Relaxed crystal structures

Sc3C (P-3m1), relaxed in r2SCAN:
{"group": "P-3m1", "cell": {"a": 3.339, "c": 8.159}, "sites": [["C", "1a", 0, 0, 0], ["Sc", "2d", "1/3", "2/3", 0.1494], ["Sc", "1b", 0, 0, 0.5]]}

Sc8CS4 (R-3m), relaxed in r2SCAN:
{"group": "R-3m", "cell": {"a": 7.058, "c": 17.206}, "sites": [["Sc", "6c", 0, 0, 0.2523], ["Sc", "18h", 0.1569, 0.8431, 0.0741], ["C", "3a", 0, 0, 0], ["S", "3b", 0, 0, 0.5], ["S", "9d", 0.5, 0, 0.5]]}
